Relaxed structures from a DFT study of an adlayer of dmpd on Ru(10-15)

They can include metastable forms and reference structures, such as a clean host or a free molecule. Learned potentials proposed many of the starting structures, and made any amorphous part.

A slab (C7H11Ru80), relaxed in rev-vdW-DF2 with the first 40 atoms held:
98
Lattice="12.5651 0 0 -1.1695 10.7792 0 0 0 27.5" pbc="T T F"
Ru 6.883 0.747 6
Ru 6.591 3.442 6
Ru 6.299 6.136 6
Ru 6.006 8.831 6
Ru 0.308 0.034 6.134
Ru 0.016 2.728 6.134
Ru -0.276 5.423 6.134
Ru -0.569 8.118 6.134
Ru 4.544 1.856 6.803
Ru 4.252 4.551 6.803
Ru 3.96 7.246 6.803
Ru 3.667 9.941 6.803
Ru 10.535 1.143 6.937
Ru 10.242 3.838 6.937
Ru 9.95 6.533 6.937
Ru 9.657 9.227 6.937
Ru 2.498 0.271 7.607
Ru 2.205 2.966 7.607
Ru 1.913 5.661 7.607
Ru 1.621 8.355 7.607
Ru 8.196 2.252 7.741
Ru 7.903 4.947 7.741
Ru 7.611 7.642 7.741
Ru 7.318 10.337 7.741
Ru 0.159 1.381 8.41
Ru -0.134 4.075 8.41
Ru -0.426 6.77 8.41
Ru -0.718 9.465 8.41
Ru 6.149 0.667 8.544
Ru 5.857 3.362 8.544
Ru 5.564 6.057 8.544
Ru 5.272 8.752 8.544
Ru 10.385 2.49 9.214
Ru 10.092 5.185 9.214
Ru 9.8 7.88 9.214
Ru 9.508 10.574 9.214
Ru 3.81 1.777 9.348
Ru 3.518 4.471 9.348
Ru 3.225 7.166 9.348
Ru 2.933 9.861 9.348
Ru 8.345 0.902 10.016
Ru 8.056 3.601 10.015
Ru 7.758 6.298 10.016
Ru 7.468 8.99 10.015
Ru 1.762 0.191 10.11
Ru 1.471 2.886 10.112
Ru 1.176 5.58 10.11
Ru 0.892 8.276 10.114
Ru 6.002 2.019 10.77
Ru 5.71 4.706 10.771
Ru 5.411 7.402 10.794
Ru 5.118 10.101 10.794
Ru 11.97 1.298 10.932
Ru 11.679 3.993 10.932
Ru 11.384 6.691 10.932
Ru 11.094 9.383 10.934
Ru 3.915 0.421 11.621
Ru 3.64 3.122 11.63
Ru 3.33 5.819 11.621
Ru 9.62 2.406 11.746
Ru 9.329 5.104 11.745
Ru 9.04 7.798 11.747
Ru 3.06 8.512 11.66
Ru 8.751 10.492 11.745
Ru 1.58 1.534 12.321
Ru 1.287 4.227 12.321
Ru 0.989 6.923 12.328
Ru 0.701 9.616 12.327
Ru 7.566 0.816 12.459
Ru 7.29 3.518 12.45
Ru 6.981 6.218 12.459
Ru 6.658 8.903 12.477
Ru 11.889 2.654 13.079
Ru 11.594 5.345 13.076
Ru 11.301 8.043 13.077
Ru 11.014 10.74 13.078
Ru 5.293 1.926 13.285
Ru 4.999 4.644 13.284
Ru 4.716 7.344 13.255
Ru 4.426 10.011 13.253
C 4.547 5.697 15.149
C 5.044 0.813 15.15
H 3.963 0.797 15.331
H 7.93 2.57 15.324
C 5.055 3.281 15.303
H 7.725 4.52 15.323
H 3.488 5.497 15.346
C 5.8 2.033 15.379
H 3.969 3.171 15.411
C 5.535 4.652 15.373
H 4.857 6.717 15.468
H 4.376 10.654 15.474
H 7.073 6.134 15.608
H 7.585 0.876 15.676
C 7.232 1.905 15.846
C 6.917 5.065 15.823
H 7.301 2.116 16.928
H 7.024 4.915 16.913

A slab (C7H11Ru80), relaxed in rev-vdW-DF2 with the first 40 atoms held:
98
Lattice="12.5651 0 0 -1.1695 10.7792 0 0 0 27.5" pbc="T T F"
Ru 6.883 0.747 6
Ru 6.591 3.442 6
Ru 6.299 6.136 6
Ru 6.006 8.831 6
Ru 0.308 0.034 6.134
Ru 0.016 2.728 6.134
Ru -0.276 5.423 6.134
Ru -0.569 8.118 6.134
Ru 4.544 1.856 6.803
Ru 4.252 4.551 6.803
Ru 3.96 7.246 6.803
Ru 3.667 9.941 6.803
Ru 10.535 1.143 6.937
Ru 10.242 3.838 6.937
Ru 9.95 6.533 6.937
Ru 9.657 9.227 6.937
Ru 2.498 0.271 7.607
Ru 2.205 2.966 7.607
Ru 1.913 5.661 7.607
Ru 1.621 8.355 7.607
Ru 8.196 2.252 7.741
Ru 7.903 4.947 7.741
Ru 7.611 7.642 7.741
Ru 7.318 10.337 7.741
Ru 0.159 1.381 8.41
Ru -0.134 4.075 8.41
Ru -0.426 6.77 8.41
Ru -0.718 9.465 8.41
Ru 6.149 0.667 8.544
Ru 5.857 3.362 8.544
Ru 5.564 6.057 8.544
Ru 5.272 8.752 8.544
Ru 10.385 2.49 9.214
Ru 10.092 5.185 9.214
Ru 9.8 7.88 9.214
Ru 9.508 10.574 9.214
Ru 3.81 1.777 9.348
Ru 3.518 4.471 9.348
Ru 3.225 7.166 9.348
Ru 2.933 9.861 9.348
Ru 8.349 0.905 10.01
Ru 8.053 3.601 10.008
Ru 7.764 6.297 10.011
Ru 7.472 8.991 10.011
Ru 1.767 0.187 10.121
Ru 1.473 2.888 10.118
Ru 1.181 5.579 10.118
Ru 0.888 8.279 10.12
Ru 6.005 2.015 10.795
Ru 5.713 4.71 10.793
Ru 5.418 7.406 10.795
Ru 5.127 10.101 10.794
Ru 11.97 1.292 10.947
Ru 11.68 3.994 10.933
Ru 11.384 6.696 10.947
Ru 11.091 9.383 10.963
Ru 3.925 0.424 11.648
Ru 3.636 3.117 11.646
Ru 3.342 5.819 11.648
Ru 3.047 8.512 11.646
Ru 9.619 2.41 11.714
Ru 9.328 5.098 11.714
Ru 9.036 7.798 11.727
Ru 8.744 10.491 11.727
Ru 1.601 1.531 12.311
Ru 1.332 4.233 12.309
Ru 1.015 6.931 12.311
Ru 0.686 9.616 12.338
Ru 7.545 0.82 12.474
Ru 7.255 3.515 12.474
Ru 6.96 6.21 12.473
Ru 6.671 8.905 12.473
Ru 11.916 2.639 13.138
Ru 11.62 5.369 13.138
Ru 11.304 8.036 13.123
Ru 11.009 10.745 13.122
Ru 5.323 1.942 13.232
Ru 5.028 4.636 13.23
Ru 4.736 7.332 13.232
Ru 4.442 10.024 13.23
C 11.479 1.514 14.978
C 10.957 6.374 14.979
H 10.391 1.503 15.1
H 9.892 6.153 15.104
H 10.392 3.855 15.169
C 11.483 3.972 15.151
H 11.96 0.567 15.317
C 12.226 2.727 15.268
H 1.782 3.272 15.336
H 1.568 5.262 15.335
C 11.945 5.347 15.267
H 11.226 7.402 15.318
H 1.427 1.578 15.681
H 0.863 6.844 15.678
C 1.061 2.605 15.823
C 0.722 5.763 15.821
H 1.063 2.826 16.904
H 0.772 5.548 16.903

A slab (C7H11Ru80), relaxed in rev-vdW-DF2 with the first 40 atoms held:
98
Lattice="12.5651 0 0 -1.1695 10.7792 0 0 0 27.5" pbc="T T F"
Ru 6.883 0.747 6
Ru 6.591 3.442 6
Ru 6.299 6.136 6
Ru 6.006 8.831 6
Ru 0.308 0.034 6.134
Ru 0.016 2.728 6.134
Ru -0.276 5.423 6.134
Ru -0.569 8.118 6.134
Ru 4.544 1.856 6.803
Ru 4.252 4.551 6.803
Ru 3.96 7.246 6.803
Ru 3.667 9.941 6.803
Ru 10.535 1.143 6.937
Ru 10.242 3.838 6.937
Ru 9.95 6.533 6.937
Ru 9.657 9.227 6.937
Ru 2.498 0.271 7.607
Ru 2.205 2.966 7.607
Ru 1.913 5.661 7.607
Ru 1.621 8.355 7.607
Ru 8.196 2.252 7.741
Ru 7.903 4.947 7.741
Ru 7.611 7.642 7.741
Ru 7.318 10.337 7.741
Ru 0.159 1.381 8.41
Ru -0.134 4.075 8.41
Ru -0.426 6.77 8.41
Ru -0.718 9.465 8.41
Ru 6.149 0.667 8.544
Ru 5.857 3.362 8.544
Ru 5.564 6.057 8.544
Ru 5.272 8.752 8.544
Ru 10.385 2.49 9.214
Ru 10.092 5.185 9.214
Ru 9.8 7.88 9.214
Ru 9.508 10.574 9.214
Ru 3.81 1.777 9.348
Ru 3.518 4.471 9.348
Ru 3.225 7.166 9.348
Ru 2.933 9.861 9.348
Ru 8.346 0.91 10.006
Ru 8.06 3.601 10.013
Ru 7.764 6.293 10.009
Ru 7.467 8.991 10.006
Ru 1.764 0.191 10.121
Ru 1.476 2.89 10.122
Ru 1.185 5.586 10.115
Ru 0.884 8.282 10.119
Ru 6.004 2.017 10.795
Ru 5.711 4.712 10.794
Ru 5.418 7.407 10.793
Ru 5.125 10.101 10.793
Ru 11.388 6.672 10.941
Ru 11.1 9.385 10.925
Ru 11.966 1.294 10.964
Ru 11.673 3.994 10.96
Ru 3.925 0.428 11.65
Ru 3.64 3.126 11.639
Ru 3.345 5.816 11.645
Ru 3.046 8.513 11.649
Ru 9.629 2.407 11.733
Ru 9.333 5.106 11.732
Ru 9.035 7.795 11.706
Ru 8.74 10.487 11.712
Ru 1.597 1.552 12.32
Ru 1.288 4.243 12.324
Ru 1.016 6.933 12.314
Ru 0.72 9.62 12.317
Ru 7.546 0.822 12.471
Ru 7.256 3.518 12.473
Ru 6.96 6.212 12.473
Ru 6.668 8.905 12.47
Ru 11.938 2.681 13.106
Ru 11.63 5.362 13.135
Ru 11.294 8.041 13.133
Ru 10.99 10.762 13.143
Ru 5.321 1.943 13.231
Ru 5.03 4.637 13.231
Ru 4.737 7.333 13.231
Ru 4.445 10.028 13.231
C 11.109 6.783 15.005
H 9.428 8.68 14.996
H 8.18 10.577 15.02
C 10.427 9.131 15.063
C 0.054 0.708 15.169
H 10.059 6.513 15.172
C 10.346 10.574 15.214
H 10.058 1.404 15.298
C 11.492 8.171 15.259
H 1.08 0.418 15.396
H 11.83 6.033 15.391
H 0.74 9.373 15.439
H -0.169 1.747 15.464
C 10.146 0.338 15.556
H 0.956 7.643 15.734
C 0.264 8.485 15.878
H 9.965 0.226 16.64
H 0.149 8.66 16.963

A slab (C7H11Ru80), relaxed in rev-vdW-DF2 with the first 40 atoms held:
98
Lattice="12.5651 0 0 -1.1695 10.7792 0 0 0 27.5" pbc="T T F"
Ru 6.883 0.747 6
Ru 6.591 3.442 6
Ru 6.299 6.136 6
Ru 6.006 8.831 6
Ru 0.308 0.034 6.134
Ru 0.016 2.728 6.134
Ru -0.276 5.423 6.134
Ru -0.569 8.118 6.134
Ru 4.544 1.856 6.803
Ru 4.252 4.551 6.803
Ru 3.96 7.246 6.803
Ru 3.667 9.941 6.803
Ru 10.535 1.143 6.937
Ru 10.242 3.838 6.937
Ru 9.95 6.533 6.937
Ru 9.657 9.227 6.937
Ru 2.498 0.271 7.607
Ru 2.205 2.966 7.607
Ru 1.913 5.661 7.607
Ru 1.621 8.355 7.607
Ru 8.196 2.252 7.741
Ru 7.903 4.947 7.741
Ru 7.611 7.642 7.741
Ru 7.318 10.337 7.741
Ru 0.159 1.381 8.41
Ru -0.134 4.075 8.41
Ru -0.426 6.77 8.41
Ru -0.718 9.465 8.41
Ru 6.149 0.667 8.544
Ru 5.857 3.362 8.544
Ru 5.564 6.057 8.544
Ru 5.272 8.752 8.544
Ru 10.385 2.49 9.214
Ru 10.092 5.185 9.214
Ru 9.8 7.88 9.214
Ru 9.508 10.574 9.214
Ru 3.81 1.777 9.348
Ru 3.518 4.471 9.348
Ru 3.225 7.166 9.348
Ru 2.933 9.861 9.348
Ru 8.347 0.91 10.007
Ru 8.059 3.6 10.013
Ru 7.763 6.293 10.009
Ru 7.468 8.992 10.006
Ru 1.764 0.191 10.121
Ru 1.476 2.889 10.122
Ru 1.185 5.586 10.115
Ru 0.885 8.282 10.12
Ru 6.004 2.017 10.795
Ru 5.711 4.712 10.794
Ru 5.418 7.407 10.793
Ru 5.125 10.101 10.793
Ru 11.388 6.672 10.94
Ru 11.1 9.385 10.927
Ru 11.966 1.293 10.964
Ru 11.673 3.993 10.957
Ru 3.925 0.427 11.649
Ru 3.641 3.126 11.639
Ru 3.345 5.816 11.645
Ru 3.046 8.512 11.649
Ru 9.63 2.407 11.734
Ru 9.333 5.106 11.731
Ru 9.035 7.795 11.705
Ru 8.741 10.487 11.714
Ru 1.596 1.553 12.32
Ru 1.287 4.242 12.323
Ru 1.016 6.932 12.314
Ru 0.721 9.619 12.317
Ru 7.547 0.821 12.471
Ru 7.256 3.518 12.473
Ru 6.96 6.212 12.473
Ru 6.669 8.906 12.47
Ru 11.937 2.684 13.102
Ru 11.628 5.358 13.133
Ru 11.292 8.037 13.131
Ru 10.999 10.759 13.147
Ru 5.321 1.942 13.231
Ru 5.031 4.637 13.231
Ru 4.737 7.332 13.231
Ru 4.446 10.028 13.231
C 11.083 6.752 14.988
H 9.433 8.677 15.008
C 10.44 9.109 15.069
H 8.22 10.598 15.058
C 0.115 0.659 15.18
H 10.029 6.498 15.151
C 10.387 10.553 15.229
H 10.133 1.41 15.337
C 11.49 8.131 15.256
H 1.136 0.339 15.384
H 11.79 5.987 15.375
H 0.766 9.291 15.447
H -0.075 1.7 15.484
C 10.202 0.341 15.588
H 0.942 7.554 15.724
C 0.269 8.411 15.877
H 10.032 0.227 16.674
H 0.158 8.577 16.963

A slab (C7H11Ru80), relaxed in rev-vdW-DF2 with the first 40 atoms held:
98
Lattice="12.5651 0 0 -1.1695 10.7792 0 0 0 27.5" pbc="T T F"
Ru 6.883 0.747 6
Ru 6.591 3.442 6
Ru 6.299 6.136 6
Ru 6.006 8.831 6
Ru 0.308 0.034 6.134
Ru 0.016 2.728 6.134
Ru -0.276 5.423 6.134
Ru -0.569 8.118 6.134
Ru 4.544 1.856 6.803
Ru 4.252 4.551 6.803
Ru 3.96 7.246 6.803
Ru 3.667 9.941 6.803
Ru 10.535 1.143 6.937
Ru 10.242 3.838 6.937
Ru 9.95 6.533 6.937
Ru 9.657 9.227 6.937
Ru 2.498 0.271 7.607
Ru 2.205 2.966 7.607
Ru 1.913 5.661 7.607
Ru 1.621 8.355 7.607
Ru 8.196 2.252 7.741
Ru 7.903 4.947 7.741
Ru 7.611 7.642 7.741
Ru 7.318 10.337 7.741
Ru 0.159 1.381 8.41
Ru -0.134 4.075 8.41
Ru -0.426 6.77 8.41
Ru -0.718 9.465 8.41
Ru 6.149 0.667 8.544
Ru 5.857 3.362 8.544
Ru 5.564 6.057 8.544
Ru 5.272 8.752 8.544
Ru 10.385 2.49 9.214
Ru 10.092 5.185 9.214
Ru 9.8 7.88 9.214
Ru 9.508 10.574 9.214
Ru 3.81 1.777 9.348
Ru 3.518 4.471 9.348
Ru 3.225 7.166 9.348
Ru 2.933 9.861 9.348
Ru 8.348 0.906 10.008
Ru 8.056 3.6 10.007
Ru 7.763 6.298 10.009
Ru 7.471 8.989 10.009
Ru 1.766 0.19 10.114
Ru 1.476 2.886 10.109
Ru 1.181 5.582 10.114
Ru 0.889 8.275 10.128
Ru 6.005 2.016 10.794
Ru 5.71 4.71 10.792
Ru 5.418 7.406 10.794
Ru 5.125 10.1 10.794
Ru 11.983 1.295 10.947
Ru 11.69 4 10.946
Ru 11.387 6.684 10.952
Ru 11.094 9.388 10.952
Ru 3.932 0.421 11.645
Ru 3.644 3.122 11.639
Ru 3.345 5.82 11.646
Ru 3.046 8.511 11.648
Ru 9.648 2.41 11.706
Ru 9.344 5.104 11.721
Ru 9.047 7.798 11.736
Ru 8.76 10.493 11.722
Ru 1.605 1.541 12.313
Ru 1.314 4.227 12.313
Ru 0.988 6.916 12.34
Ru 0.695 9.623 12.339
Ru 7.55 0.821 12.47
Ru 7.257 3.516 12.47
Ru 6.964 6.211 12.47
Ru 6.671 8.904 12.47
Ru 11.952 2.66 13.133
Ru 11.616 5.336 13.145
Ru 11.288 8.041 13.097
Ru 11.03 10.754 13.144
Ru 5.329 1.943 13.229
Ru 5.036 4.637 13.229
Ru 4.738 7.331 13.23
Ru 4.45 10.027 13.232
H 10.165 0.137 14.921
H 9.658 4.74 14.915
H 10.129 2.463 15.013
C 11.251 0.093 15.065
C 11.217 2.583 15.113
C 10.708 5.02 15.063
C 11.957 1.338 15.267
C 11.668 3.959 15.268
H 1.502 1.896 15.56
H 1.283 3.878 15.566
H 10.843 5.931 15.658
H 10.414 10.014 15.66
H 1.109 0.213 15.922
H 0.529 5.432 15.931
C 0.73 1.243 15.979
C 0.385 4.344 15.984
H 0.601 1.505 17.044
H 0.314 4.056 17.048

A slab (C14H22Ru80), relaxed in rev-vdW-DF2 with the first 40 atoms held:
116
Lattice="12.5651 0 0 -1.1695 10.7792 0 0 0 27.5" pbc="T T F"
Ru 6.883 0.747 6
Ru 6.591 3.442 6
Ru 6.299 6.136 6
Ru 6.006 8.831 6
Ru 0.308 0.034 6.134
Ru 0.016 2.728 6.134
Ru -0.276 5.423 6.134
Ru -0.569 8.118 6.134
Ru 4.544 1.856 6.803
Ru 4.252 4.551 6.803
Ru 3.96 7.246 6.803
Ru 3.667 9.941 6.803
Ru 10.535 1.143 6.937
Ru 10.242 3.838 6.937
Ru 9.95 6.533 6.937
Ru 9.657 9.227 6.937
Ru 2.498 0.271 7.607
Ru 2.205 2.966 7.607
Ru 1.913 5.661 7.607
Ru 1.621 8.355 7.607
Ru 8.196 2.252 7.741
Ru 7.903 4.947 7.741
Ru 7.611 7.642 7.741
Ru 7.318 10.337 7.741
Ru 0.159 1.381 8.41
Ru -0.134 4.075 8.41
Ru -0.426 6.77 8.41
Ru -0.718 9.465 8.41
Ru 6.149 0.667 8.544
Ru 5.857 3.362 8.544
Ru 5.564 6.057 8.544
Ru 5.272 8.752 8.544
Ru 10.385 2.49 9.214
Ru 10.092 5.185 9.214
Ru 9.8 7.88 9.214
Ru 9.508 10.574 9.214
Ru 3.81 1.777 9.348
Ru 3.518 4.471 9.348
Ru 3.225 7.166 9.348
Ru 2.933 9.861 9.348
Ru 8.346 0.9 10.017
Ru 8.053 3.6 10.014
Ru 7.76 6.3 10.017
Ru 7.469 8.991 10.017
Ru 1.762 0.188 10.118
Ru 1.469 2.888 10.119
Ru 1.175 5.578 10.117
Ru 0.89 8.279 10.123
Ru 6.003 2.019 10.77
Ru 5.711 4.707 10.769
Ru 5.415 7.403 10.792
Ru 5.122 10.102 10.791
Ru 11.974 1.291 10.944
Ru 11.685 3.994 10.93
Ru 11.387 6.698 10.944
Ru 11.096 9.384 10.961
Ru 3.916 0.42 11.624
Ru 3.645 3.12 11.63
Ru 3.333 5.819 11.623
Ru 9.612 2.408 11.715
Ru 9.322 5.098 11.713
Ru 9.033 7.798 11.73
Ru 3.06 8.514 11.659
Ru 8.743 10.49 11.73
Ru 1.605 1.532 12.312
Ru 1.336 4.235 12.312
Ru 1.013 6.932 12.317
Ru 0.686 9.615 12.343
Ru 7.289 3.519 12.45
Ru 7.563 0.816 12.461
Ru 6.981 6.221 12.458
Ru 6.658 8.904 12.479
Ru 11.912 2.639 13.138
Ru 11.615 5.366 13.136
Ru 11.304 8.039 13.119
Ru 11.014 10.745 13.119
Ru 5.3 1.925 13.292
Ru 5.005 4.644 13.294
Ru 4.717 7.348 13.256
Ru 4.425 10.011 13.252
C 11.469 1.503 14.972
C 10.939 6.37 14.975
H 10.381 1.488 15.096
C 11.465 3.964 15.149
H 9.873 6.153 15.099
C 5.055 0.832 15.167
H 10.375 3.844 15.168
H 7.802 4.49 15.22
C 4.649 5.731 15.165
H 11.95 0.557 15.313
H 7.969 2.546 15.315
C 12.211 2.72 15.264
H 1.763 3.256 15.309
C 5.112 3.303 15.314
H 1.532 5.233 15.321
C 11.923 5.34 15.264
H 11.209 7.397 15.316
H 3.976 0.836 15.36
C 5.835 2.041 15.378
C 5.622 4.664 15.357
H 3.602 5.557 15.434
H 4.03 3.214 15.461
H 7.193 6.117 15.536
H 4.999 6.745 15.458
H 4.373 10.665 15.486
H 7.603 0.854 15.659
H 1.403 1.568 15.695
H 0.855 6.828 15.662
C 7.267 1.887 15.84
C 1.045 2.601 15.821
C 7.027 5.051 15.758
C 0.701 5.75 15.817
H 7.176 4.897 16.842
H 7.345 2.091 16.923
H 1.059 2.845 16.899
H 0.758 5.539 16.9

A slab (C14H22Ru80), relaxed in rev-vdW-DF2 with the first 40 atoms held:
116
Lattice="12.5651 0 0 -1.1695 10.7792 0 0 0 27.5" pbc="T T F"
Ru 6.883 0.747 6
Ru 6.591 3.442 6
Ru 6.299 6.136 6
Ru 6.006 8.831 6
Ru 0.308 0.034 6.134
Ru 0.016 2.728 6.134
Ru -0.276 5.423 6.134
Ru -0.569 8.118 6.134
Ru 4.544 1.856 6.803
Ru 4.252 4.551 6.803
Ru 3.96 7.246 6.803
Ru 3.667 9.941 6.803
Ru 10.535 1.143 6.937
Ru 10.242 3.838 6.937
Ru 9.95 6.533 6.937
Ru 9.657 9.227 6.937
Ru 2.498 0.271 7.607
Ru 2.205 2.966 7.607
Ru 1.913 5.661 7.607
Ru 1.621 8.355 7.607
Ru 8.196 2.252 7.741
Ru 7.903 4.947 7.741
Ru 7.611 7.642 7.741
Ru 7.318 10.337 7.741
Ru 0.159 1.381 8.41
Ru -0.134 4.075 8.41
Ru -0.426 6.77 8.41
Ru -0.718 9.465 8.41
Ru 6.149 0.667 8.544
Ru 5.857 3.362 8.544
Ru 5.564 6.057 8.544
Ru 5.272 8.752 8.544
Ru 10.385 2.49 9.214
Ru 10.092 5.185 9.214
Ru 9.8 7.88 9.214
Ru 9.508 10.574 9.214
Ru 3.81 1.777 9.348
Ru 3.518 4.471 9.348
Ru 3.225 7.166 9.348
Ru 2.933 9.861 9.348
Ru 8.35 0.904 10.017
Ru 8.049 3.604 10.016
Ru 7.761 6.297 10.018
Ru 7.468 8.987 10.019
Ru 1.763 0.188 10.121
Ru 1.467 2.886 10.116
Ru 1.183 5.579 10.12
Ru 0.883 8.279 10.119
Ru 6.004 2.012 10.769
Ru 5.709 4.708 10.791
Ru 5.414 7.406 10.792
Ru 5.127 10.105 10.769
Ru 11.977 1.292 10.943
Ru 11.682 3.997 10.931
Ru 11.389 6.696 10.945
Ru 11.095 9.382 10.96
Ru 3.933 0.425 11.63
Ru 3.626 3.119 11.62
Ru 3.038 8.508 11.62
Ru 9.613 2.41 11.715
Ru 9.325 5.099 11.717
Ru 3.354 5.819 11.661
Ru 9.035 7.796 11.729
Ru 8.736 10.489 11.731
Ru 1.605 1.532 12.312
Ru 1.331 4.234 12.315
Ru 1.016 6.929 12.316
Ru 0.687 9.617 12.338
Ru 7.582 0.824 12.451
Ru 7.272 3.524 12.46
Ru 6.946 6.208 12.481
Ru 6.688 8.9 12.461
Ru 11.912 2.638 13.137
Ru 11.62 5.369 13.138
Ru 11.305 8.039 13.119
Ru 11.009 10.743 13.119
Ru 5.298 1.946 13.291
Ru 5.007 4.648 13.256
Ru 4.716 7.317 13.255
Ru 4.417 10.01 13.287
C 11.478 1.505 14.974
C 10.935 6.37 14.973
H 10.391 1.49 15.104
C 11.466 3.969 15.149
H 9.869 6.144 15.086
C 4.896 3.016 15.161
H 10.376 3.849 15.164
C 4.162 8.901 15.155
C 5.374 0.593 15.309
H 11.963 0.562 15.318
H 8.056 1.793 15.276
C 12.213 2.726 15.263
H 1.743 3.322 15.345
H 1.551 5.301 15.329
C 11.924 5.346 15.266
H 11.195 7.398 15.315
H 3.082 8.901 15.338
H 7.07 10.62 15.317
H 4.288 0.497 15.432
C 5.874 1.957 15.367
H 3.846 2.823 15.397
C 4.934 10.114 15.377
H 5.227 4.032 15.47
H 4.652 7.958 15.479
H 1.437 1.603 15.636
H 7.433 3.418 15.576
H 0.814 6.855 15.722
H 6.703 8.934 15.677
C 7.268 2.351 15.796
C 1.048 2.617 15.816
C 0.696 5.767 15.835
C 6.365 9.968 15.846
H 7.394 2.199 16.883
H 1.052 2.803 16.906
H 0.752 5.522 16.91
H 6.437 10.182 16.928

A slab (C14H22Ru80), relaxed in rev-vdW-DF2 with the first 40 atoms held:
116
Lattice="12.5651 0 0 -1.1695 10.7792 0 0 0 27.5" pbc="T T F"
Ru 6.883 0.747 6
Ru 6.591 3.442 6
Ru 6.299 6.136 6
Ru 6.006 8.831 6
Ru 0.308 0.034 6.134
Ru 0.016 2.728 6.134
Ru -0.276 5.423 6.134
Ru -0.569 8.118 6.134
Ru 4.544 1.856 6.803
Ru 4.252 4.551 6.803
Ru 3.96 7.246 6.803
Ru 3.667 9.941 6.803
Ru 10.535 1.143 6.937
Ru 10.242 3.838 6.937
Ru 9.95 6.533 6.937
Ru 9.657 9.227 6.937
Ru 2.498 0.271 7.607
Ru 2.205 2.966 7.607
Ru 1.913 5.661 7.607
Ru 1.621 8.355 7.607
Ru 8.196 2.252 7.741
Ru 7.903 4.947 7.741
Ru 7.611 7.642 7.741
Ru 7.318 10.337 7.741
Ru 0.159 1.381 8.41
Ru -0.134 4.075 8.41
Ru -0.426 6.77 8.41
Ru -0.718 9.465 8.41
Ru 6.149 0.667 8.544
Ru 5.857 3.362 8.544
Ru 5.564 6.057 8.544
Ru 5.272 8.752 8.544
Ru 10.385 2.49 9.214
Ru 10.092 5.185 9.214
Ru 9.8 7.88 9.214
Ru 9.508 10.574 9.214
Ru 3.81 1.777 9.348
Ru 3.518 4.471 9.348
Ru 3.225 7.166 9.348
Ru 2.933 9.861 9.348
Ru 8.346 0.904 10.016
Ru 8.05 3.597 10.016
Ru 7.764 6.297 10.017
Ru 7.468 8.994 10.018
Ru 1.769 0.188 10.123
Ru 1.467 2.888 10.117
Ru 1.177 5.579 10.119
Ru 0.883 8.278 10.119
Ru 6 2.016 10.792
Ru 5.711 4.712 10.769
Ru 5.418 7.402 10.77
Ru 5.123 10.098 10.791
Ru 11.975 1.292 10.944
Ru 11.684 3.992 10.931
Ru 11.391 6.696 10.943
Ru 11.094 9.385 10.959
Ru 3.626 3.116 11.622
Ru 3.351 5.819 11.63
Ru 3.037 8.515 11.622
Ru 3.938 0.426 11.661
Ru 9.618 2.409 11.714
Ru 9.321 5.098 11.715
Ru 9.03 7.797 11.728
Ru 8.74 10.491 11.731
Ru 1.601 1.529 12.317
Ru 1.337 4.234 12.312
Ru 1.02 6.932 12.312
Ru 0.683 9.616 12.344
Ru 6.995 6.212 12.45
Ru 7.533 0.818 12.48
Ru 7.275 3.508 12.459
Ru 6.688 8.913 12.46
Ru 11.911 2.638 13.136
Ru 11.618 5.367 13.139
Ru 11.306 8.035 13.119
Ru 11.005 10.742 13.117
Ru 5.307 1.926 13.255
Ru 5.007 4.625 13.294
Ru 4.71 7.343 13.292
Ru 4.422 10.038 13.253
C 11.421 1.514 14.962
C 10.974 6.389 14.98
H 10.33 1.516 15.059
C 11.456 3.975 15.148
H 9.909 6.184 15.125
C 4.865 3.503 15.17
H 10.363 3.877 15.161
H 7.702 5.354 15.244
C 4.268 8.381 15.165
H 11.881 0.558 15.305
C 12.176 2.717 15.268
H 1.559 5.221 15.289
C 11.944 5.341 15.261
C 4.826 5.975 15.313
H 7.473 7.303 15.276
H 11.263 7.411 15.321
H 1.725 3.237 15.351
H 3.802 3.462 15.426
C 5.601 4.744 15.361
C 5.28 7.357 15.372
H 3.215 8.159 15.375
H 5.409 2.58 15.469
H 3.748 5.844 15.462
H 4.558 9.407 15.478
H 7.431 3.639 15.56
H 6.772 8.879 15.636
H 1.359 1.546 15.703
H 0.887 6.812 15.665
C 1.001 2.577 15.843
C 7.051 4.651 15.776
C 0.734 5.731 15.804
C 6.656 7.799 15.815
H 1.001 2.804 16.924
H 7.154 4.834 16.86
H 0.804 5.505 16.883
H 6.79 7.612 16.896
